Relaxed structures from a DFT study of interstitial H near the interface of Al2O3 on 4H-SiC(0001)

They can include metastable forms and reference structures, such as a clean host or a free molecule. Learned potentials proposed many of the starting structures, and made any amorphous part.

A periodic cell (Al100C150H9O162Si150, charge -1), relaxed in HSE06:
571
Lattice="10.6706 11.0892 0 -11.5242 11.0892 0 0.2194 0.2714 24.2736" pbc="T T T"
C -3.355 11.881 0.129
C 7.742 11.874 0.13
C -0.776 3.074 0.232
C -3.785 3.742 0.229
C -4.619 6.651 0.236
C 0.433 8.205 0.204
C -5.519 9.622 0.19
C 5.583 9.618 0.187
C -1.205 14.169 0.24
C -4.221 14.823 0.225
C -7.25 15.516 0.185
C 3.848 15.523 0.185
C -5.04 17.735 0.23
C -0.012 19.293 0.217
C 0.04 0.096 0.334
C -7.666 7.511 0.272
C 3.426 7.511 0.293
C -2.425 8.91 0.26
C -8.526 10.465 0.264
C 2.587 10.477 0.272
C -0.374 11.179 0.293
C -6.359 12.599 0.324
C 4.742 12.604 0.326
C -2.878 19.976 0.307
C 2.206 2.325 0.379
C 1.285 5.227 0.363
C -1.644 5.976 0.431
C 1.779 13.424 0.379
C 0.856 16.324 0.372
C -2.071 17.059 0.439
Si -2.494 2.512 0.799
Si -6.363 6.187 0.778
Si 4.734 6.182 0.771
Si -4.211 8.399 0.798
Si 6.878 8.388 0.823
Si -5.047 11.348 0.811
Si 6.05 11.348 0.81
Si -2.925 13.604 0.802
Si 0.451 1.839 0.91
Si -3.371 5.447 0.913
Si 1.697 7.009 0.866
Si -7.186 9.206 0.904
Si 3.916 9.207 0.908
Si -10.237 9.892 0.89
Si 0.87 9.896 0.88
Si -2.103 10.678 0.859
Si 8.985 10.668 0.873
Si 0.026 12.927 0.896
Si -5.926 14.351 0.856
Si 5.176 14.357 0.852
Si -3.799 16.528 0.911
Si 1.269 18.106 0.862
Si 2.627 4.048 1.002
Si -0.399 4.737 1.05
Si -1.188 7.698 0.987
Si -8.045 12.15 0.983
Si 3.057 12.16 0.989
Si 2.202 15.144 1.008
Si -1.623 18.78 1.012
Si -0.822 15.827 1.067
C -2.504 2.522 2.729
C -6.367 6.227 2.715
C 4.731 6.225 2.708
C -4.197 8.441 2.719
C 6.892 8.435 2.732
C -5.06 11.388 2.729
C 6.034 11.388 2.728
C -2.929 13.613 2.733
C 0.485 1.813 2.795
C 2.611 4.028 2.847
C -3.371 5.475 2.797
C 1.742 6.969 2.772
C -1.222 7.71 2.843
C -7.214 9.207 2.78
C 3.884 9.209 2.78
C -10.19 9.926 2.781
C 0.909 9.928 2.773
C -2.079 10.672 2.757
C 9.012 10.667 2.766
C -8.058 12.146 2.826
C 3.039 12.153 2.833
C 0.059 12.897 2.788
C -5.927 14.359 2.756
C 5.169 14.363 2.758
C -3.796 16.559 2.796
C 1.322 18.061 2.775
C -0.386 4.746 2.882
C 2.185 15.12 2.855
C -0.808 15.834 2.897
C -1.646 18.791 2.862
Si -1.236 1.306 3.396
Si -2.107 4.238 3.432
Si -5.086 5.001 3.395
Si 3.041 5.763 3.41
Si -2.943 7.209 3.41
Si 5.175 7.949 3.363
Si -5.917 7.952 3.362
Si -8.915 8.694 3.415
Si 2.18 8.694 3.406
Si -0.803 9.445 3.415
Si -3.786 10.165 3.379
Si 7.306 10.163 3.381
Si -6.758 10.913 3.413
Si 4.337 10.915 3.413
Si -9.775 11.651 3.417
Si 1.323 11.65 3.419
Si -1.66 12.396 3.398
Si -4.636 13.12 3.369
Si 6.458 13.121 3.366
Si -7.618 13.881 3.43
Si 3.479 13.885 3.441
Si -2.53 15.327 3.441
Si -5.511 16.088 3.39
Si 2.616 16.854 3.423
Si -3.37 18.293 3.414
Si -1.231 20.531 3.421
Si 0.904 3.52 3.462
Si 0.054 6.483 3.458
Si 0.481 14.605 3.472
Si -0.365 17.57 3.472
C -1.236 1.313 5.29
C 0.907 3.526 5.33
C -2.097 4.256 5.316
C -5.084 5.008 5.293
C 3.04 5.756 5.301
C 0.052 6.484 5.332
C -2.945 7.221 5.303
C -5.924 7.958 5.274
C 5.17 7.957 5.267
C -8.91 8.696 5.308
C 2.182 8.697 5.298
C -0.804 9.449 5.301
C -3.791 10.172 5.279
C 7.302 10.171 5.274
C -6.773 10.918 5.297
C 4.32 10.916 5.296
C -9.769 11.658 5.298
C 1.327 11.653 5.306
C -1.658 12.4 5.297
C -4.643 13.131 5.275
C 6.447 13.13 5.274
C -7.626 13.881 5.309
C 3.467 13.88 5.325
C 0.485 14.609 5.347
C -2.514 15.346 5.327
C -5.505 16.097 5.285
C 2.615 16.843 5.318
C -0.365 17.571 5.346
C -3.369 18.307 5.301
C -1.23 20.537 5.301
Si 0.473 1.799 5.921
Si 2.617 4.029 5.927
Si -0.384 4.756 5.939
Si -3.376 5.497 5.926
Si -6.352 6.243 5.937
Si 4.747 6.242 5.918
Si 1.759 6.978 5.938
Si -1.236 7.722 5.925
Si -4.225 8.454 5.923
Si 6.873 8.451 5.911
Si -7.199 9.193 5.924
Si 3.893 9.188 5.913
Si -10.192 9.932 5.921
Si 0.903 9.927 5.926
Si -2.089 10.675 5.918
Si 9.005 10.674 5.906
Si -5.067 11.406 5.911
Si 6.026 11.404 5.906
Si 3.037 12.147 5.923
Si -8.059 12.154 5.914
Si 0.049 12.882 5.939
Si -2.946 13.624 5.93
Si 8.145 13.624 5.921
Si -5.914 14.374 5.913
Si 5.179 14.372 5.924
Si -3.796 16.587 5.927
Si -1.66 18.81 5.927
Si 2.19 15.118 5.955
Si -0.799 15.846 5.96
Si 1.339 18.066 5.961
C 0.474 1.807 7.793
C 2.614 4.034 7.806
C -0.385 4.761 7.817
C -3.369 5.507 7.808
C 4.749 6.245 7.803
C 1.756 6.974 7.819
C -1.236 7.728 7.801
C -4.231 8.46 7.813
C 6.87 8.456 7.792
C -7.203 9.207 7.816
C 3.888 9.191 7.802
C 0.904 9.922 7.807
C -2.091 10.678 7.803
C 9 10.68 7.78
C -5.076 11.411 7.794
C 6.014 11.403 7.786
C 3.035 12.149 7.802
C -8.061 12.168 7.788
C 0.053 12.883 7.818
C -2.949 13.631 7.816
C 8.137 13.63 7.807
C -5.911 14.385 7.796
C 5.178 14.38 7.812
C 2.187 15.119 7.847
C -0.793 15.851 7.845
C -3.784 16.598 7.805
C 4.317 17.337 7.83
C 1.34 18.067 7.846
C -1.659 18.817 7.797
C 0.479 21.024 7.792
Si 2.183 2.311 8.419
Si -0.82 3.028 8.419
Si 4.326 4.521 8.429
Si 1.325 5.252 8.447
Si -1.665 6.009 8.437
Si 6.46 6.732 8.444
Si 3.464 7.469 8.443
Si 0.471 8.199 8.449
Si -2.524 8.952 8.437
Si 8.576 8.954 8.422
Si 5.594 9.679 8.442
Si -8.492 10.449 8.427
Si 2.607 10.423 8.435
Si -0.375 11.151 8.434
Si 10.714 11.165 8.4
Si -3.382 11.902 8.435
Si 7.71 11.897 8.418
Si 4.748 12.646 8.415
Si -6.347 12.659 8.408
Si 1.764 13.383 8.444
Si -1.235 14.116 8.438
Si 0.046 19.302 8.442
Si -4.643 6.733 8.464
Si -5.5 9.698 8.469
Si -4.211 14.891 8.454
Si 6.877 14.886 8.457
Si 3.9 15.608 8.465
Si 0.912 16.353 8.51
Si -2.078 17.1 8.451
Si 3.043 18.58 8.479
C 2.176 2.334 10.314
C -0.84 3.021 10.294
C 4.322 4.52 10.319
C 1.316 5.243 10.348
C -1.653 6.027 10.305
C -4.636 6.729 10.348
C 3.453 7.463 10.335
C 0.477 8.188 10.345
C -2.528 8.957 10.311
C 8.569 8.967 10.293
C 5.583 9.669 10.34
C 2.605 10.423 10.329
C -8.503 10.488 10.309
C -0.371 11.136 10.319
C 10.705 11.172 10.264
C -3.399 11.9 10.328
C 7.684 11.891 10.302
C -6.352 12.683 10.271
C 4.746 12.65 10.284
C 1.772 13.378 10.342
C -1.244 14.104 10.31
C -2.057 17.12 10.322
C -5.06 17.82 10.32
C 0.049 19.317 10.311
C -5.501 9.712 10.386
C -4.203 14.916 10.366
C 6.883 14.904 10.377
C 3.904 15.6 10.371
C 3.049 18.606 10.372
C 0.922 16.355 10.452
Si 0.461 1.8 10.871
Si 2.613 4.046 10.927
Si -0.418 4.755 10.923
Si 4.765 6.247 10.929
Si 3.882 9.179 10.942
Si -2.101 10.671 10.896
Si 8.996 10.686 10.873
Si 3.059 12.137 10.915
Si -8.058 12.219 10.903
Si 0.048 12.872 10.897
Si -2.962 13.621 10.882
Si 8.123 13.605 10.869
Si -5.912 14.393 10.916
Si 5.19 14.354 10.94
Si -1.656 18.855 10.94
Si 0.457 21.047 10.899
Si -3.317 5.561 11.027
Si 1.752 6.949 10.959
Si -1.245 7.742 10.953
Si -4.225 8.449 11.003
Si 6.878 8.445 10.979
Si -7.225 9.27 10.967
Si 0.909 9.902 10.956
Si 5.981 11.389 10.952
Si -5.12 11.451 10.978
Si 2.204 15.09 10.966
Si -0.833 15.841 10.969
Si -3.739 16.666 11.025
Si 4.328 17.354 10.973
Si 1.337 18.14 11.036
H 0.481 1.753 12.346
H 4.742 6.223 12.417
H 0.081 12.829 12.37
O -0.535 4.7 12.502
O -2.032 10.701 12.533
O 9.078 10.778 12.504
O -3.095 13.531 12.537
O 8.002 13.51 12.527
O -0.986 15.688 12.545
H 4.318 17.319 12.458
O 0.404 20.974 12.529
O 2.751 4.081 12.604
O 1.852 6.907 12.621
O -1.347 7.893 12.609
O -4.17 8.291 12.597
O 6.922 8.321 12.575
O 3.778 9.248 12.593
O -7.368 9.548 12.588
O 0.917 9.716 12.603
O 5.796 11.418 12.581
O -5.33 11.626 12.619
O 3.204 12.144 12.581
O -7.947 12.399 12.556
O 5.188 14.179 12.62
O -5.942 14.322 12.585
O 2.385 14.903 12.647
O -3.556 16.85 12.642
O 1.411 18.359 12.634
O -1.768 19.035 12.583
O -3.087 5.692 12.666
Al 4.34 10.806 13.54
Al -6.93 11.112 13.541
Al 3.624 13.684 13.522
Al -7.557 14.037 13.525
Al -3.391 18.534 13.518
Al -1.786 4.184 13.627
Al -3.002 7.413 13.576
Al 1.664 19.907 13.582
Al -1.358 20.615 13.634
Al 2.119 8.493 13.651
Al -0.94 9.39 13.689
Al 9.119 12.198 13.708
Al -4.664 13.341 13.65
Al 6.53 13.392 13.711
Al -2.187 15.046 13.659
Al -2.012 12.017 13.788
Al 2.524 5.432 13.937
O -0.837 2.697 14.113
Al 2.171 15.861 14.146
O -1.256 13.572 14.159
O 10.401 11.206 14.421
O -0.671 11.042 14.463
O -3.837 14.783 14.534
O -3.397 3.769 14.565
O -2.38 8.845 14.636
O 2.805 10.061 14.612
O -8.463 10.563 14.568
O -3.615 12.045 14.598
O 7.533 12.098 14.584
O 4.668 12.649 14.579
O -6.517 12.931 14.559
H 2.585 17.27 14.628
O -2.799 19.988 14.586
O 3.897 4.378 14.719
O 2.91 7.073 14.728
O 0.08 20.055 14.682
O -7.871 8.183 14.832
O 0.539 8.834 14.773
Al 1.075 10.835 14.85
O 3.55 14.975 14.834
Al -10.102 11.203 14.925
O 1.565 12.554 14.859
O -9.612 12.908 14.909
O 1.204 4.623 14.951
O -1.38 5.276 15.025
O 0.77 15.297 15.027
O -1.776 16.184 15.038
Al 0.598 2.899 15.076
O 5.278 10.244 15.128
Al 0.205 13.598 15.094
O -3.533 6.811 15.248
O -6.045 10.549 15.227
O -3.848 17.872 15.211
Al -3.597 16.153 15.649
Al -3.178 5.131 15.727
Al 6.74 11.089 15.75
Al -4.462 11.162 15.821
Al -7.482 9.556 15.925
Al -0.277 16.45 15.896
Al 0.076 5.527 15.994
Al 3.905 9.513 16.064
Al -2.966 8.365 16.249
Al -6.835 12.321 16.208
O 0.61 17.913 16.249
Al 2.477 18.23 16.244
Al -3.325 19.409 16.177
Al 4.35 12.381 16.288
Al -7.121 15.405 16.405
Al -0.001 19.652 16.399
Al 2.844 7.117 16.492
Al 4.014 15.368 16.486
O -0.256 2.449 16.644
O 0.955 6.903 16.596
Al 0.388 8.615 16.627
O 0.612 10.587 16.65
O -10.627 10.717 16.659
O -0.577 13.342 16.694
O -5.336 15.416 16.735
O 2.348 8.827 16.848
O 5.794 15.426 16.773
O 4.565 7.944 16.884
O 7.463 9.943 16.87
O -3.732 10.003 16.916
O 6.03 12.423 16.87
O -5.173 12.461 16.882
O -6.668 7.879 16.983
O 3.563 11.014 17.031
O -1.72 19.42 17.046
O 1.732 19.966 16.957
O -7.742 11.084 17.096
O -7.515 13.778 17.074
O 3.231 5.483 17.247
O -1.391 8.451 17.171
O 3.7 13.756 17.229
O 2.779 16.513 17.172
O -2.192 5.132 17.296
O -2.722 15.978 17.272
Al 0.071 0.967 17.556
O 0.334 4.726 17.642
Al -0.142 11.919 17.617
O -0.121 15.794 17.607
O -3.826 7.452 17.744
Al -4.688 14.002 17.677
Al 6.374 13.999 17.722
Al -1.497 14.569 17.738
O -4.167 18.465 17.716
Al -1.095 3.627 17.789
Al 2.006 10.366 17.849
Al -9.307 10.415 17.912
O -3.006 13.614 18.086
Al 5.713 7.796 18.229
O 8.039 13.86 18.185
Al -5.515 7.732 18.253
Al -2.976 17.322 18.341
Al 1.887 5.116 18.413
Al -2.464 6.502 18.381
O 9.322 11.394 18.411
O 1.479 12.091 18.388
O -9.835 12.201 18.436
Al 1.452 16.215 18.377
Al -8.292 13.098 18.502
O -1.384 11.157 18.616
O 0.613 9.04 18.654
Al -4.008 10.257 18.708
Al 7.407 10.385 18.655
Al 2.864 13.142 18.651
Al -1.609 19.753 18.831
O 0.077 20.133 18.784
O -5.573 9.449 18.914
O 5.745 9.493 18.91
Al -1.182 9.077 19.001
O 2.392 3.506 19.166
O 1.92 14.597 19.191
O -0.5 2.669 19.269
O 2.826 9.885 19.309
O -0.908 13.685 19.258
O -5.396 14.494 19.349
O -1.704 18.045 19.32
O -1.274 7.242 19.44
O -8.505 10.042 19.44
Al -2.382 12.491 19.413
O 5.696 14.53 19.39
O 5.385 6.447 19.534
O -6.959 12.236 19.476
O 4.188 12.227 19.526
Al 8.658 12.683 19.453
O -5.719 6.399 19.553
O 8.397 9.25 19.599
O -2.902 9.288 19.638
O -4.163 11.851 19.569
O 6.932 11.931 19.604
O 1.719 6.391 19.672
Al -6.847 10.419 19.658
Al 4.428 10.421 19.652
O 1.28 17.482 19.66
O -2.944 5.497 19.775
Al 1.816 8.389 19.847
O -3.446 16.449 19.787
Al 1.383 19.471 19.834
Al -4.598 5.082 19.973
Al -5.115 16.132 19.974
Al 1.033 2.786 20.076
Al 0.559 13.925 20.142
Al -5.63 13.077 20.439
O -7.631 8.14 20.524
Al 5.506 13.108 20.476
O 3.359 8.056 20.682
Al -1.64 6.279 20.934
Al -2.126 17.269 20.916
O -0.882 9.668 20.991
O 1.091 12.452 21.047
Al -6.654 6.876 21.061
Al 4.451 6.852 21.078
O -10.016 12.441 21.076
O 0.729 4.135 21.192
O -1.911 12.21 21.215
O 9.188 12.265 21.22
O 0.241 15.263 21.214
O -1.239 20.796 21.21
Al 1.535 5.777 21.415
Al -2.581 9.168 21.431
Al 8.579 9.164 21.433
O -6.585 10.319 21.438
O 4.544 10.276 21.433
Al 1.052 16.908 21.418
O 1.388 9.139 21.515
Al -0.365 11.329 21.507
O 3.447 5.43 21.609
Al 10.718 11.388 21.567
O -7.101 13.61 21.622
O 3.983 13.641 21.621
O 2.983 16.57 21.622
O -3.249 18.445 21.638
O 1.005 19.927 21.57
O -0.033 6.841 21.724
O -2.783 7.377 21.745
O -0.568 17.874 21.715
O -4.619 5.129 21.807
O -5.337 7.859 21.845
O -4.336 13.396 21.791
O 6.784 13.425 21.818
O -5.105 16.205 21.809
O 5.736 7.848 21.878
O -1.815 4.674 22.022
Al -8.05 9.302 22.018
Al 3.052 9.32 22.045
O -3.833 10.335 21.992
O 7.299 10.328 21.951
O -2.299 15.733 22.033
Al -8.541 12.512 22.131
Al 2.551 12.532 22.144
Al -3.277 12.009 22.386
Al 7.83 12.014 22.387
Al -3.412 3.95 22.541
Al 0.011 8.53 22.509
Al -5.358 9.573 22.494
Al 5.779 9.568 22.493
Al -3.892 15.006 22.532
Al -0.46 19.586 22.527
Al -4.195 6.772 22.581
Al -7.571 15.121 22.63
Al 3.505 15.157 22.627
Al -4.617 17.854 22.571
Al -0.219 4.173 22.729
Al -0.691 15.314 22.76
O -8.365 10.93 23.034
O 2.791 10.967 23.047
O -7.487 8.071 23.133
O -1.732 9.157 23.141
O 0.385 0.459 23.206
O 2.618 2.796 23.201
O 1.239 5.246 23.225
O 3.536 8.059 23.163
O -0.015 11.47 23.155
O 2.172 13.91 23.197
O 0.789 16.369 23.234
O -2.235 20.117 23.198
H -6.161 12.865 23.505
H 4.933 12.875 23.506
H -1.374 6.286 23.616
H -1.792 17.388 23.625
